Relaxed structures from a DFT study of gaseous SiF3(OtBu); name: (tert-butoxy)trifluorosilane

They can include metastable forms and fragments. An ion may have rearranged or come apart. Learned potentials proposed many of the starting structures.

The neutral form of SiF3(OtBu) (4 C, 3 F, 9 H, 1 O and 1 Si atoms, singlet), relaxed in ωB97X-D3(BJ):
18
pbc="F F F"
Si -1.594 1.631 -0.472
F -1.298 1.6 -2.027
F -2.969 0.879 -0.263
F -1.807 3.133 -0.045
C 0.845 -0.58 1.622
C 0.347 -0.21 0.229
C 1.509 0.088 -0.716
C -0.565 -1.298 -0.337
O -0.407 1.02 0.4
H -0.006 -0.758 2.298
H 1.458 -1.493 1.58
H 1.455 0.236 2.037
H 1.138 0.386 -1.709
H 2.143 -0.803 -0.836
H 2.126 0.905 -0.314
H -1.431 -1.462 0.321
H -0.93 -1.029 -1.341
H -0.013 -2.245 -0.427

The cation of SiF3(OtBu) (4 C, 3 F, 9 H, 1 O and 1 Si atoms, charge +1, doublet), relaxed in ωB97X-D3(BJ):
18
pbc="F F F"
Si -1.308 -2.004 -0.086
F -0.916 -3.432 -0.543
F -2.251 -1.29 -1.111
F -1.921 -1.973 1.347
C 0.317 0.857 -1.529
C 0.369 0.15 0.204
C 1.809 0.396 0.582
C -0.711 0.932 0.912
O 0.123 -1.137 -0.055
H 0.573 1.903 -1.328
H -0.719 0.666 -1.831
H 1.079 0.268 -2.05
H 1.922 0.007 1.61
H 2.053 1.466 0.587
H 2.502 -0.159 -0.065
H -0.76 0.541 1.944
H -1.701 0.809 0.451
H -0.46 1.999 0.96

The anion of SiF3(OtBu) (4 C, 3 F, 9 H, 1 O and 1 Si atoms, charge -1, doublet), relaxed in ωB97X-D3(BJ):
18
pbc="F F F"
Si -1.248 2.211 0.005
F -1.264 1.619 -1.509
F -2.151 1.103 0.778
F -2.319 3.425 -0.138
C 0.612 -0.661 1.494
C 0.477 -0.803 0.012
C 1.512 -0.151 -0.848
C -0.555 -1.702 -0.59
O 0.121 2.552 0.613
H -0.272 -1.05 2.025
H 1.506 -1.198 1.884
H 0.724 0.408 1.754
H 1.237 -0.184 -1.915
H 2.507 -0.638 -0.741
H 1.623 0.909 -0.557
H -1.437 -1.794 0.066
H -0.9 -1.312 -1.563
H -0.171 -2.733 -0.771
